Relaxed point defects in CaWO4 (I41/a)

Each is one defect in a periodic cell, named by the atoms that it adds and removes. Nearby atoms may have rearranged, and its site needn't be the most stable one. Unless it was free, the lattice is the bulk crystal's, which may come from another functional.

One interstitial Cl atom (Ca10ClO40W10, charge -1), loosely relaxed in r2SCAN:
61
Lattice="-7.8644 -2.6215 5.669 -7.8644 -2.6215 -5.669 2.6215 -7.8644 5.669" pbc="T T T"
O -6.035 -2.831 -3.443
O -7.028 -5.45 -2.452
W -7.885 -4.083 -1.646
Ca -5.227 -6.523 -1.369
O -6.583 -3.309 -0.753
O -9.064 -4.709 -0.455
O -14.285 -4.814 -0.406
O -3.881 -4.71 -0.413
O -6.725 -8.346 -0.294
O -3.374 -2.159 0.332
O -9.17 -7.333 0.405
O -11.739 -5.608 0.429
O -3.916 -7.351 0.49
O -6.51 -5.772 0.461
O -1.129 -0.481 0.461
W -12.986 -6.647 1.229
Ca -5.201 -9.162 1.414
Ca -10.526 -9.132 1.371
W -7.809 -6.641 1.352
W -2.619 -6.534 1.428
Ca -10.375 -3.947 1.41
Ca -5.288 -4.005 1.48
W -2.379 -1.261 1.474
O -8.671 -10.538 2.302
O -7.061 -7.934 2.32
O -1.843 -7.903 2.3
O -12.254 -7.754 2.413
O -8.571 -5.378 2.367
O -3.429 -5.247 2.363
O -7.212 -2.664 2.5
O -1.625 -2.562 2.506
O -6.098 -10.586 3.126
O -0.936 -5.407 3.175
O -11.174 -5.315 3.244
O -4.401 -2.593 3.249
O -11.391 -10.594 3.317
O -9.707 -7.878 3.291
O -5.942 -5.352 3.353
O -4.424 -7.786 3.625
Ca -2.507 -9.309 3.97
W -10.458 -11.833 4.246
Ca -7.883 -9.204 4.17
W 0.008 -6.554 4.222
Ca -7.831 -4.044 4.246
Ca -2.614 -3.952 4.236
W -10.429 -6.571 4.287
W -5.33 -6.548 4.562
O -6.902 -7.336 4.962
O -9.191 -10.968 5.163
O -1.302 -7.31 5.166
O -9.075 -5.832 5.187
O -4.019 -5.427 5.361
O -9.258 -8.395 6.048
O -6.449 -4.927 6.017
O -6.517 -9.814 6.257
Cl -3.075 -9.185 6.49
O -4.959 -7.429 6.468
Ca -7.825 -6.693 7.041
W -5.311 -9.073 7.319
O -6.278 -8.178 8.551
O -7.159 -10.616 9.079

One interstitial Cl atom (Ca10ClO40W10, atomic moments summing to 0.9 μB), relaxed in r2SCAN:
61
Lattice="-7.8644 -2.6215 5.669 -7.8644 -2.6215 -5.669 2.6215 -7.8644 5.669" pbc="T T T"
O -6.104 -2.685 -3.315
O -7.193 -5.191 -2.457
O -9.792 -4.287 -2.537
Ca -5.266 -6.551 -1.443
W -7.929 -3.923 -1.421
O -3.833 -4.74 -0.465
O -6.56 -3.224 -0.505
O -6.595 -8.411 -0.434
O -14.407 -4.851 -0.429
O -8.957 -4.825 -0.23
O -3.835 -7.548 0.252
O -9.106 -7.429 0.401
O -6.486 -5.8 0.435
O -11.846 -5.743 0.425
O -4.078 -1.945 0.503
O -1.428 -0.597 0.501
Ca -10.579 -9.172 1.34
W -2.595 -6.747 1.302
W -7.846 -6.541 1.343
Ca -5.283 -9.208 1.396
W -13.154 -6.547 1.37
Ca -10.449 -3.953 1.423
Ca -5.214 -3.942 1.373
W -2.789 -1.165 1.485
Cl -2.295 -3.514 1.813
O -8.739 -10.224 2.265
O -1.797 -7.973 2.318
O -7.052 -2.662 2.349
O -12.378 -7.821 2.364
O -7.052 -7.77 2.371
O -3.552 -5.694 2.376
O -8.674 -5.336 2.378
O -11.349 -10.57 3.234
O -4.439 -7.961 3.215
O -9.742 -7.892 3.165
O -11.326 -5.294 3.225
O -6.031 -5.266 3.207
O -0.779 -5.337 3.24
O -4.486 -2.461 3.275
O -5.956 -10.271 3.439
W -10.472 -6.586 4.136
W -5.185 -6.581 4.092
Ca -2.658 -9.226 4.215
Ca -7.873 -9.114 4.22
W 0.006 -6.585 4.233
Ca -7.853 -3.99 4.205
W -10.563 -11.762 4.314
Ca -2.604 -3.935 4.417
O -9.119 -5.84 5.016
O -6.439 -7.354 5.112
O -3.968 -5.776 5.142
O -9.221 -10.959 5.221
O -1.3 -7.382 5.158
O -6.516 -9.988 6.112
O -9.188 -8.43 6.112
O -3.993 -8.421 6.077
O -6.532 -4.771 6.069
Ca -7.651 -6.674 6.96
W -5.227 -9.223 7.088
O -6.027 -7.934 8.061
O -7.032 -10.479 8.935

One interstitial Cl atom (Ca24ClO96W24, charge +1), loosely relaxed in r2SCAN:
145
Lattice="7.8644 7.8644 5.669 7.8644 -7.8644 -5.669 -5.2429 5.2429 -11.3379" pbc="T T T"
Ca 2.69 -1.236 -15.667
O 0.847 0.08 -14.614
O 3.425 0.001 -13.807
W 2.558 1.271 -12.874
Ca 5.212 -1.25 -12.798
O 3.844 -3.093 -11.882
O 3.813 2.068 -11.917
O 1.336 0.496 -11.812
O 6.585 0.618 -11.794
O -1.367 2.121 -11.795
O 6.557 -2.048 -10.917
O 3.872 -0.519 -10.917
O 1.169 3.092 -10.858
O -1.377 4.777 -10.915
O 9.331 4.781 -10.867
O 6.961 3.175 -10.652
O 3.545 4.684 -10.7
Cl 5.287 3.906 -10.56
Ca 5.254 -3.894 -9.976
Ca -0.041 6.604 -9.951
W 2.597 -1.327 -9.949
W 7.857 -1.288 -9.947
Ca -0.053 1.243 -9.948
Ca 5.193 1.212 -9.9
W -2.616 3.934 -9.938
Ca 5.277 6.627 -9.909
W 2.302 3.785 -9.684
W 8.233 4.101 -9.655
O 3.42 -2.6 -8.995
O 1.791 -0.069 -8.954
O 7.059 -0.019 -8.958
O -1.744 2.697 -8.962
O -3.488 5.176 -8.974
O -1.834 7.944 -9.011
O 3.427 7.881 -8.951
O 3.342 2.542 -8.929
O 7.148 5.324 -8.936
O 8.892 2.666 -8.778
O 1.61 5.195 -8.787
O 0.893 2.761 -8.175
O 9.586 5.094 -8.191
O 6.052 -2.565 -8.101
O 4.417 -0.073 -8.077
O 9.685 -0.057 -8.115
O 11.413 2.618 -8.079
O -0.911 5.277 -8.064
O 0.787 7.934 -8.087
O 6.062 7.921 -8.077
O 6.046 2.677 -8.017
O 4.428 5.162 -8.025
W 10.512 3.864 -7.167
W -0.008 4.013 -7.172
Ca 7.861 -3.911 -7.148
W 5.238 -1.328 -7.095
Ca 2.614 1.249 -7.061
Ca 7.858 1.283 -7.09
Ca 2.612 6.574 -7.085
Ca 7.855 6.592 -7.063
W 0.031 9.225 -7.098
W 5.233 9.177 -7.1
W 5.232 3.918 -7.017
O 6.54 -5.72 -6.17
O 9.246 -2.124 -6.155
O -1.221 3.158 -6.19
O 3.965 -2.147 -6.14
O 1.286 -0.542 -6.13
O 6.503 -0.496 -6.128
O 3.948 3.082 -6.075
O 9.311 3.084 -6.092
O 1.194 4.782 -6.095
O 6.518 4.753 -6.078
O 3.976 8.344 -6.127
O 1.321 10.003 -6.129
O 9.236 -4.754 -5.355
O 6.499 -3.099 -5.275
O 9.232 0.499 -5.29
O 1.258 2.103 -5.26
O 11.801 2.178 -5.323
O 9.196 5.737 -5.269
O 1.242 7.398 -5.272
O 4.015 10.956 -5.257
O 3.98 0.466 -5.246
O 6.5 2.128 -5.242
O 3.972 5.714 -5.249
O 6.492 7.355 -5.248
W 10.496 -3.933 -4.379
W 10.512 1.362 -4.373
W 5.256 -3.905 -4.26
Ca 2.624 -1.334 -4.275
Ca 7.832 -1.302 -4.315
W 0.013 1.302 -4.26
W 5.23 1.309 -4.271
Ca 2.599 3.925 -4.269
Ca 7.879 3.918 -4.265
W 5.244 6.518 -4.27
Ca 2.669 9.129 -4.281
O 9.641 -2.684 -3.414
O 11.348 0.102 -3.406
O 4.414 -2.648 -3.294
O 0.845 0.029 -3.304
O 6.06 0.063 -3.287
O -0.825 2.585 -3.313
O 4.425 2.567 -3.279
O 9.7 2.563 -3.33
O 0.801 5.299 -3.315
O 6.076 5.272 -3.286
O 4.449 7.794 -3.294
O 7.001 -2.657 -2.477
O 13.984 0.06 -2.483
O 1.79 2.569 -2.461
O 12.315 2.645 -2.476
O 12.328 -2.605 -2.405
O 8.64 0.005 -2.406
O 3.449 0.057 -2.428
O 7.081 2.581 -2.405
O 3.45 5.286 -2.444
O 8.694 5.26 -2.428
O 7.069 7.81 -2.414
Ca 10.481 -1.287 -1.813
Ca 5.212 -1.301 -1.451
W 2.625 1.326 -1.468
W 13.169 1.367 -1.544
Ca 5.266 3.926 -1.454
Ca 10.499 3.897 -1.457
W 7.887 6.531 -1.454
W 2.646 6.557 -1.464
Ca 5.299 9.162 -1.453
W 7.832 1.28 -1.427
O 11.916 0.569 -0.576
O 1.375 0.497 -0.492
O 6.542 0.504 -0.458
O 9.141 2.023 -0.451
O 3.87 2.158 -0.471
O 6.629 5.724 -0.466
O 3.909 7.382 -0.49
O 6.61 3.103 0.412
O 11.862 3.132 0.447
O 9.143 4.684 0.412
O 3.929 4.766 0.379
O 6.629 8.368 0.399
W 7.868 3.911 1.402
Ca 5.299 6.569 1.352
O 7.06 5.19 2.365
O 9.665 5.186 3.244
Ca 7.907 6.557 4.202
